Relaxed structures: amorphous C72H16Si12 at 2.350 g/cm³

A learned potential made each cell by melting and quenching, and DFT then relaxed it at 0 K.

A cell of the glass, at a fixed density (C82H18Si14), relaxed in r2SCAN+rVV10:
114
Lattice="9.9551 0 0 0 9.9551 0 0 0 9.9551" pbc="T T T"
H 4.274 7.102 0.198
C 4.91 0.464 0.26
C 4.999 7.899 0.39
C 4.313 9.188 0.615
C 4.311 1.655 0.798
C 9.754 3.89 0.844
C 0.683 2.651 1.021
Si 7.885 3.342 1.02
C 2.922 1.679 1.083
C 2.067 2.86 1.118
C 3.889 4.572 1.054
C 3.093 9.181 1.24
C 2.341 0.407 1.338
Si 5.275 3.121 1.336
C 0.158 1.382 1.367
C 2.536 4.196 1.436
C 7.29 9.864 1.431
H 2.645 8.236 1.53
Si 9.49 6.614 1.554
C 1.004 0.334 1.749
Si 8.342 1.305 1.842
Si 7.28 6.147 1.762
C 0.203 4.868 2.067
H 8.612 8.709 2.117
Si 5.704 7.727 2.284
C 7.308 4.431 2.394
C 1.671 4.926 2.362
Si 4.753 5.46 2.377
C 9.519 8.282 2.514
C 6.684 9.277 2.523
C 0.699 9.165 2.611
C 5.949 4.036 2.951
C 2.179 5.697 3.473
C 3.511 6.093 3.542
C 8.377 1.37 3.614
Si 8.688 4.282 3.555
C 9.54 7.488 3.72
C 1.467 8.788 3.712
H 3.995 2.023 3.793
H 3.56 9.575 3.905
H 8.82 6.722 3.997
C 6.832 9.487 3.981
C 5.13 7.794 4.059
C 8.749 2.576 4.227
C 0.834 7.592 4.279
C 2.537 9.67 4.252
C 5.999 3.849 4.414
C 4 7.08 4.42
C 7.682 0.556 4.505
C 1.37 6.237 4.663
C 3.995 2.373 4.827
H 0.487 5.615 4.824
H 6.681 6.547 4.83
C 6.014 8.621 4.775
C 2.217 0.695 5.114
C 7.196 4.547 5.138
C 4.998 3.324 5.207
H 1.055 2.789 5.284
H 3.423 7.387 5.283
H 1.186 0.696 5.469
C 8.4 2.481 5.569
H 1.985 6.164 5.56
C 3.086 1.758 5.661
C 6.765 5.891 5.697
C 7.905 1.17 5.844
H 8.364 8.298 5.772
H 0.345 4.311 5.978
C 7.951 3.741 6.116
H 5.618 0.532 6.163
C 0.848 3.379 6.164
C 6.251 8.474 6.305
C 5.422 6.148 6.501
C 5.021 3.743 6.637
C 7.706 7.952 6.581
C 7.756 6.493 6.653
H 6.073 3.835 6.903
C 4.49 5.149 6.9
C 5.25 7.487 6.858
C 6.202 9.897 6.891
C 7.499 0.604 7.033
C 2.755 2.159 7.141
C 1.82 3.372 7.282
C 8.42 4.278 7.255
C 0.419 2.771 7.493
C 4.049 7.915 7.498
H 8.101 8.386 7.492
C 3.244 5.532 7.561
C 8.328 5.671 7.576
C 1.975 1.034 7.745
C 0.618 1.355 7.842
C 3.762 9.277 7.752
C 3.073 6.928 7.856
Si 4.404 2.612 7.952
C 2.123 4.655 7.957
C 2.424 9.689 7.969
C 9.26 3.498 8.203
C 9.64 0.45 8.313
Si 5.077 0.455 8.287
H 6.568 2.747 8.255
C 8.136 0.632 8.399
C 1.494 8.75 8.429
C 1.892 7.4 8.504
C 0.153 9.137 8.739
C 1.1 5.147 8.793
Si 7.852 2.435 8.891
C 8.725 5.762 9.037
C 0.985 6.507 9.052
C 9.74 4.502 9.26
Si 4.911 4.412 9.434
C 9.192 8.283 9.355
Si 6.786 5.985 9.523
C 9.614 6.908 9.572
C 6.282 7.768 9.658
Si 7.539 9.136 9.684

A cell of the glass, at a fixed density (C80H18Si13), relaxed in r2SCAN+rVV10:
111
Lattice="9.8297 0 0 0 9.8297 0 0 0 9.8297" pbc="T T T"
C 5.856 0.889 0.015
C 2.658 2.434 0.197
C 7.617 9.091 0.151
C 4.903 9.614 0.217
C 0.811 0.695 0.351
C 5.476 5.167 0.483
C 5.067 2.056 0.573
C 9.626 3.572 0.589
C 7.073 0.381 0.662
C 6.602 6.112 0.711
C 2.884 7.875 0.728
Si 1.4 6.759 0.839
C 8.935 8.852 0.841
H 0.818 3.453 0.914
C 9.391 7.385 0.875
C 3.974 0.104 1.197
Si 8.189 2.89 1.445
H 2.779 4.675 1.577
C 3.058 8.999 1.594
C 2.942 2.48 1.718
C 7.812 0.999 1.784
C 4.148 1.477 1.818
C 4.901 4.681 1.755
C 7.31 6.272 1.859
C 8.695 6.668 1.955
Si 0.824 0.541 2.099
C 3.53 4.063 2.094
C 8.888 9.728 2.199
C 1.851 1.974 2.709
C 2.216 9.346 2.778
C 5.627 4.909 2.896
C 6.982 1.31 2.992
Si 1.31 5.83 3.034
C 6.773 5.762 3.15
C 9.368 6.209 3.054
C 8.422 3.278 3.245
H 4.326 7.033 3.246
C 4.12 1.183 3.396
H 2.047 8.455 3.375
C 8.557 9.133 3.542
C 6.301 0.173 3.594
C 2.623 0.865 3.591
Si 0.406 2.766 3.641
C 3.58 4.328 3.63
C 7.354 2.361 3.751
H 6.451 6.608 3.776
H 4.364 2.113 3.906
C 5.003 0.112 3.991
C 4.928 4.481 4.034
Si 8.325 5.02 3.966
C 7.261 9.076 4.045
Si 3.356 6.35 4.121
C 1.278 4.274 4.229
H 0.634 8.484 4.318
C 2.651 3.825 4.56
C 9.534 8.953 4.606
H 6.895 2.513 4.721
C 4.684 8.91 4.947
C 2.126 0.8 5.097
Si 0.188 0.985 5.105
C 5.376 4.247 5.319
C 7.025 8.389 5.277
C 3.419 8.45 5.362
C 3.278 3.037 5.568
Si 0.24 5.085 5.596
H 6.351 4.565 5.676
C 5.734 8.29 5.731
C 2.368 9.276 5.658
C 3.308 7.029 5.912
H 7.835 1.311 6.012
C 2.712 1.824 6.029
C 4.614 3.338 6.043
Si 8.646 8.046 6.031
C 8.811 1.626 6.409
Si 1.483 6.928 6.552
C 1.469 8.785 6.601
C 8.756 3.048 6.898
C 0.129 3.931 7.011
C 5.371 7.687 7.049
C 4.211 6.955 7.138
H 8.91 1.037 7.321
C 5.116 2.746 7.283
C 2.916 1.58 7.373
C 7.664 3.487 7.606
C 1.068 9.612 7.653
C 8.575 8.55 7.791
C 6.339 3.007 7.919
C 1.934 0.849 8.142
C 4.031 2.184 8.054
C 0.535 4.471 8.217
H 5.499 5.319 8.213
C 5.998 8.21 8.295
H 7.898 5.476 8.397
C 9.733 9.196 8.367
C 3.722 6.432 8.531
Si 1.767 5.897 8.557
C 7.34 8.55 8.618
C 7.991 4.435 8.737
H 6.057 1.019 8.777
H 4.188 4.36 8.823
C 4.718 5.297 8.978
C 9.381 4.177 9.247
C 4.942 8.435 9.323
C 1.777 1.327 9.431
C 4.011 2.255 9.45
C 3.804 7.611 9.503
H 7.004 6.547 9.644
H 2.253 3.386 9.656
H 9.027 6.994 9.743
C 9.797 9.567 9.703
Si 6.533 3.595 9.766

A cell of the glass, at a fixed density (C82H18Si14), relaxed in r2SCAN+rVV10:
114
Lattice="9.9551 0 0 0 9.9551 0 0 0 9.9551" pbc="T T T"
C 2.94 2.184 0.017
C 6.23 0.939 0.103
H 1.997 2.652 0.296
H 1.659 4.602 0.327
Si 2.033 7.849 0.47
C 2.776 0.712 0.58
C 4.914 4.009 0.584
C 4.051 2.854 0.797
C 0.106 3.353 0.845
Si 3.897 5.846 0.762
C 5.315 7.071 0.83
Si 4.69 0.432 0.911
C 8.151 2.161 0.865
C 6.827 1.791 1.029
C 0.009 5.805 1.022
C 0.943 4.534 1.159
C 8.147 7.323 1.277
H 7.91 5.019 1.373
C 8.585 5.869 1.401
C 0.615 7.127 1.521
C 9.017 2.94 1.695
C 5.894 3.934 1.781
C 9.403 7.939 1.796
C 5.718 8.074 1.768
C 4.521 2.024 1.913
C 7.078 8.116 2.047
H 0.366 0.366 2.087
C 2.511 0.541 2.127
C 5.986 2.451 2.135
Si 3.096 8.655 2.224
C 4.854 9.115 2.297
C 1.795 4.647 2.368
C 3.108 5.39 2.362
H 6.436 5.91 2.51
H 1.105 6.908 2.476
H 3.824 4.617 2.655
C 1.153 0.698 2.769
C 6.101 4.92 2.774
C 3.531 1.431 2.925
H 0.973 1.758 2.932
C 9.097 8.742 2.851
C 7.701 9.044 2.861
C 9.003 3.156 3.102
C 6.645 2.14 3.426
H 3.006 2.191 3.516
C 3.09 6.309 3.548
C 1.437 4.215 3.611
C 2.735 7.6 3.62
Si 4.601 0.217 3.853
C 7.846 2.679 3.859
C 0.219 3.508 3.884
C 5.68 4.774 4.074
C 9.813 8.953 4.096
C 0.972 9.91 4.141
H 5.098 3.892 4.323
Si 7.378 0.003 4.428
C 5.994 1.23 4.448
H 8.584 0.825 4.828
C 2.409 4.468 4.787
C 3.264 5.55 4.779
Si 2.183 8.667 4.949
C 5.617 5.849 5.027
H 6.508 6.455 5.2
C 9.152 8.394 5.228
C 7.843 2.947 5.272
C 0.262 3.02 5.277
C 7.722 8.489 5.394
C 3.843 9.471 5.413
Si 0.544 1.116 5.645
C 4.412 6.194 5.583
C 5.756 1.909 5.757
H 1.399 6.616 5.837
C 8.964 3.373 5.872
Si 1.915 3.287 6.039
C 6.664 2.873 6.076
H 8.96 5.385 6.128
C 1.248 7.615 6.269
C 3.741 0.634 6.361
C 9.725 7.902 6.443
Si 4.479 7.913 6.47
C 4.655 1.684 6.613
C 7.436 8.139 6.692
C 8.876 4.492 6.788
H 0.896 5.06 7.107
C 6.541 3.672 7.22
Si 2.26 0.98 7.33
C 8.626 7.638 7.336
C 6.13 8.478 7.262
C 7.587 4.577 7.457
H 8.634 0.839 7.65
Si 2.46 7.93 7.639
C 0.104 4.599 7.721
C 4.432 2.542 7.765
C 2.001 3.195 7.885
C 5.396 3.539 8.075
C 5.991 9.501 8.149
C 0.703 3.386 8.343
C 7.445 5.607 8.324
C 3.071 2.326 8.446
C 1.934 9.524 8.391
H 4.956 9.668 8.467
C 8.137 1.062 8.593
C 8.393 6.795 8.59
C 6.871 0.493 8.883
Si 2.461 6.122 8.935
Si 0.071 5.932 9.032
C 6.314 5.548 9.146
C 5.469 4.404 9.217
C 8.757 1.937 9.525
C 9.93 2.81 9.507
H 7.502 8.538 9.597
C 2.133 9.591 9.732
C 7.622 7.471 9.758
C 6.307 6.719 9.907

A cell of the glass, at a fixed density (C80H18Si13), relaxed in r2SCAN+rVV10:
111
Lattice="9.8297 0 0 0 9.8297 0 0 0 9.8297" pbc="T T T"
C 3.29 8.062 0.109
C 6.705 8.067 0.09
C 5.925 9.318 0.11
C 4.671 2.16 0.214
C 4.94 6.258 0.424
Si 0.75 7.083 0.368
C 6.133 6.801 0.618
C 2.983 3.992 0.714
Si 0.047 0.756 0.769
H 4.731 5.33 0.941
C 0.002 2.824 1.05
H 1.095 2.788 1.181
C 2.341 4.922 1.165
Si 8.372 7.524 1.162
C 3.571 8.958 1.197
C 4.978 9.663 1.248
C 4.548 1.291 1.307
H 6.429 4.157 1.314
C 7.378 4.72 1.305
C 7.073 6.163 1.579
C 1.753 6.066 1.795
C 1.026 9.357 1.811
C 2.515 9.471 1.921
H 3.009 2.505 2.046
H 2.59 6.766 1.969
Si 7.792 0.216 2.275
C 9.261 3.249 2.291
C 3.669 1.708 2.413
C 5.951 9.658 2.407
C 8.166 4.174 2.504
C 8.698 8.459 2.731
C 0.324 8.774 2.895
C 2.859 0.594 2.951
C 6.452 6.298 3.032
H 5.553 6.911 2.958
H 4.274 2.208 3.164
C 1.328 5.676 3.268
C 9.762 2.64 3.488
C 7.096 3.967 3.582
H 4.498 8.775 3.592
C 6.107 4.98 3.669
Si 9.345 5.342 3.722
C 5.448 9.32 3.725
H 1.42 6.633 3.781
C 2.431 4.87 3.939
Si 7.916 7.234 3.908
Si 8.387 1.58 4.112
C 0.984 8.355 4.053
C 1.094 2.701 4.169
C 2.271 3.518 4.219
C 2.655 0.329 4.262
C 6.972 2.751 4.251
C 4.861 4.664 4.298
C 3.67 5.571 4.403
C 2.187 8.793 4.609
H 0.437 7.693 4.723
C 5.738 2.419 4.813
C 4.687 3.351 4.794
H 1.086 2.009 5.007
Si 5.075 0.71 5.115
H 9.294 4.708 5.053
Si 6.263 8.261 5.122
C 3.291 2.85 5.166
C 3.777 6.751 5.204
H 0.042 0.072 5.304
C 3.286 1.229 5.29
C 2.952 7.93 5.491
C 8.972 0.634 5.558
C 5.071 6.989 6.041
H 2.155 5.276 6.168
H 7.923 6.801 6.219
C 2.647 3.221 6.475
C 5.652 9.403 6.462
C 2.732 0.972 6.641
H 0.18 4.144 6.64
C 8.375 0.268 6.721
C 5.976 5.957 6.699
H 7.007 4.221 6.871
C 5.984 4.603 6.947
C 3.224 8.375 6.922
C 2.245 4.546 6.966
C 4.758 8.23 7.018
C 7.294 6.493 7.075
C 2.218 2.144 7.194
C 0.997 7.268 7.178
C 0.105 8.218 7.211
Si 6.723 0.776 7.378
C 2.649 9.668 7.366
C 0.818 4.355 7.52
C 8.858 8.951 7.5
C 5.233 3.633 7.651
C 5.861 2.381 7.879
C 2.347 7.439 7.88
C 3.241 5.041 7.991
H 5.082 7.999 8.025
Si 0.186 5.928 8.214
C 8.18 5.957 8.229
C 1.353 2.123 8.35
C 3.166 6.307 8.424
Si 7.686 7.768 8.373
C 0.623 3.276 8.53
C 4.157 3.999 8.498
C 1.901 9.644 8.613
C 6.254 0.474 9.104
C 1.187 0.897 9.089
C 5.553 1.724 9.052
C 2.045 8.255 9.159
Si 8.079 4.527 9.422
C 3.877 6.894 9.544
C 9.521 3.5 9.58
C 3.918 3.332 9.717

A cell of the glass, at a fixed density (C82H18Si14), relaxed in r2SCAN+rVV10:
114
Lattice="9.9551 0 0 0 9.9551 0 0 0 9.9551" pbc="T T T"
H 7.831 0.591 0.03
C 3.1 9.291 0.04
H 9.824 4.306 0.095
C 5.714 3.21 0.201
H 9.328 5.701 0.183
C 7.779 1.669 0.255
H 1.135 1.348 0.426
H 6.503 5.262 0.642
C 6.083 7.315 0.578
C 1.135 7.983 0.578
H 1.502 3.843 0.833
C 0.334 1.926 0.892
C 9.081 6.511 0.862
C 5.092 8.248 0.98
C 2.347 8.596 1.06
C 6.11 6.014 1.332
C 0.452 7.061 1.297
Si 4.178 5.365 1.41
C 1.059 3.133 1.542
C 5.512 3.063 1.595
C 7.527 1.74 1.748
H 8.774 4.678 2.034
C 9.82 1.138 2.07
H 1.903 2.757 2.122
H 0.393 3.675 2.219
C 4.476 3.753 2.226
C 8.557 5.741 2.18
C 6.482 2.341 2.387
C 2.586 8.547 2.397
C 5.02 8.489 2.371
C 8.523 1.027 2.479
C 7.081 5.973 2.559
H 1.88 0.718 2.718
C 0.812 6.813 2.75
Si 2.447 5.682 2.948
C 0.856 0.641 3.078
C 7.212 7.35 3.108
C 1.335 8.171 3.112
C 6.254 8.349 3.122
C 3.817 9.039 3.087
H 3.852 0.18 3.253
C 8.114 0.021 3.41
C 9.401 6.427 3.367
C 0.475 9.18 3.377
C 4.027 3.422 3.53
C 8.529 7.631 3.497
C 9.026 8.929 3.582
C 6.736 9.561 3.793
C 6.332 2.654 3.869
H 0.755 1.284 3.962
C 2.964 4.294 4.148
Si 6.502 4.708 4.055
C 4.89 2.674 4.336
Si 4.407 5.818 4.563
H 2.431 1.701 4.703
H 0.051 4.777 4.708
C 9.632 5.8 4.838
Si 3.935 8.148 4.811
C 7.18 2.137 5.035
C 6.242 9.846 5.021
C 2.309 3.751 5.352
H 9.129 2.98 5.46
C 2.444 2.279 5.63
C 7.529 4.55 5.628
C 0.715 6.591 5.603
H 9.896 0.527 5.663
C 6.819 0.999 5.711
C 8.354 5.788 5.693
C 5.395 8.877 5.743
C 8.088 3.05 5.819
Si 4.373 2.141 6.047
C 0.388 7.961 6.047
C 1.344 8.988 6.205
C 1.756 4.521 6.33
C 1.709 5.975 6.292
C 8.059 7.038 6.339
C 2.744 8.67 6.253
C 0.708 0.398 6.449
C 9.048 8.067 6.549
C 1.411 1.741 6.582
Si 6.338 7.587 6.747
Si 4.736 5.906 6.874
Si 4.17 9.696 6.938
C 7.12 0.934 7.166
C 8.055 2.227 7.349
C 0.695 2.529 7.452
Si 5.568 3.835 7.478
Si 2.782 7.019 7.461
C 1.085 3.964 7.562
C 9.936 0.291 7.802
C 8.873 9.069 7.759
C 7.49 9.555 7.796
H 0.299 4.637 7.884
C 9.459 1.808 8.119
C 7.229 3.166 8.228
Si 5.533 1.243 8.437
Si 3.24 1.668 8.535
C 6.565 8.753 8.54
H 7.977 5.267 8.586
Si 2.642 3.858 8.684
C 5.191 9.342 8.668
C 8.093 4.212 8.821
C 1.034 9.703 8.775
C 9.214 8.222 8.981
C 2.352 0.159 9.06
C 4.916 3.958 9.28
C 6.674 2.343 9.434
C 0.559 8.544 9.371
C 6.986 7.702 9.541
C 9.047 3.712 9.605
C 9.192 2.248 9.747
C 3.798 4.811 9.65
C 8.373 7.44 9.751
C 4.443 9.018 9.892

A cell of the glass, at a fixed density (C80H18Si13), relaxed in r2SCAN+rVV10:
111
Lattice="9.8297 0 0 0 9.8297 0 0 0 9.8297" pbc="T T T"
C 3.078 5.079 0.058
C 4.453 4.477 0.164
C 5.02 1.218 0.511
C 2.756 2.133 0.53
Si 0.233 7.649 0.519
H 5.627 8.185 0.573
C 2.08 7.193 0.864
C 7.062 9.693 0.892
C 1.533 2.951 1.028
C 6.349 1.078 1.063
C 3.999 1.926 1.153
Si 0.042 1.759 1.361
C 5.107 4.221 1.474
C 3.067 8.037 1.584
C 6.928 2.195 1.692
C 6.393 3.493 1.749
Si 2.466 5.451 1.751
C 8.079 9.364 1.828
C 8.93 8.245 1.883
C 2.991 9.402 2.07
H 4.16 2.261 2.164
Si 9.715 4.921 2.202
C 1.583 3.869 2.263
C 4.076 7.4 2.26
H 5.858 8.583 2.335
C 8.183 1.893 2.546
C 5.024 5.197 2.46
Si 1.432 0.399 2.649
C 7.049 4.349 2.653
C 3.87 6.039 2.782
C 4.961 8.373 2.925
C 4.053 9.555 2.94
C 8.132 0.466 2.959
C 6.264 5.365 3.137
H 1.587 7.94 3.169
C 8.341 4.241 3.287
C 9.337 7.892 3.288
C 2.082 3.211 3.488
C 9.607 6.37 3.456
C 2.232 1.838 3.613
C 0.868 8.614 3.638
C 8.289 2.81 3.704
C 7.062 6.276 3.901
C 8.398 5.612 4.047
C 4.085 0.311 4.222
H 0.611 6.234 4.165
C 8.137 0.025 4.261
C 3.787 6.058 4.295
C 6.912 7.582 4.314
C 5.438 8.083 4.353
C 8.24 8.342 4.389
C 3.115 1.259 4.654
C 2.201 4.044 4.698
C 7.923 2.357 4.944
H 0.335 3.127 4.901
C 4.633 6.912 4.962
H 5.404 2.232 5.068
C 2.914 5.172 5.061
H 8.612 5.522 5.095
C 4.868 9.357 5.099
C 1.154 8.495 5.153
C 7.982 0.98 5.333
H 1.931 7.759 5.365
C 1.112 3.459 5.588
H 1.501 9.423 5.6
C 5.772 3.002 5.736
C 7.136 3.301 5.733
Si 9.322 8.116 5.926
H 0.785 1.38 5.982
C 2.866 1.392 6.004
C 1.545 2.103 6.318
C 0.478 4.524 6.442
C 2.659 5.678 6.423
C 4.725 6.886 6.378
C 7.623 4.387 6.475
C 4.719 9.583 6.473
C 4.967 3.51 6.74
C 8.982 4.833 6.703
C 8.126 0.667 6.751
C 3.712 0.687 6.936
H 3.992 3.104 6.953
C 1.435 5.425 6.991
C 3.608 6.513 7.095
C 5.873 7.471 7.108
C 8.803 9.355 7.103
C 6.672 5.124 7.207
C 5.539 8.823 7.434
Si 8.829 6.49 7.481
H 7.684 2.651 7.604
C 5.503 4.449 7.599
C 6.848 6.546 7.694
H 1.177 6.057 7.841
C 7.763 1.61 7.879
H 1.436 9.119 7.982
Si 1.226 2.318 8.112
H 6.795 1.338 8.299
H 3.139 8.218 8.332
C 3.676 0.948 8.358
C 3.245 7.135 8.379
Si 0.08 9.193 8.589
C 5.684 9.342 8.705
C 2.656 1.661 9.022
C 5.379 4.419 9.026
C 4.815 0.569 9.113
Si 9.189 1.444 9.072
Si 1.457 4.177 9.345
H 6.37 4.181 9.421
C 2.837 6.521 9.499
Si 7.209 6.872 9.546
Si 9.337 5.509 9.793
C 6.454 8.653 9.806
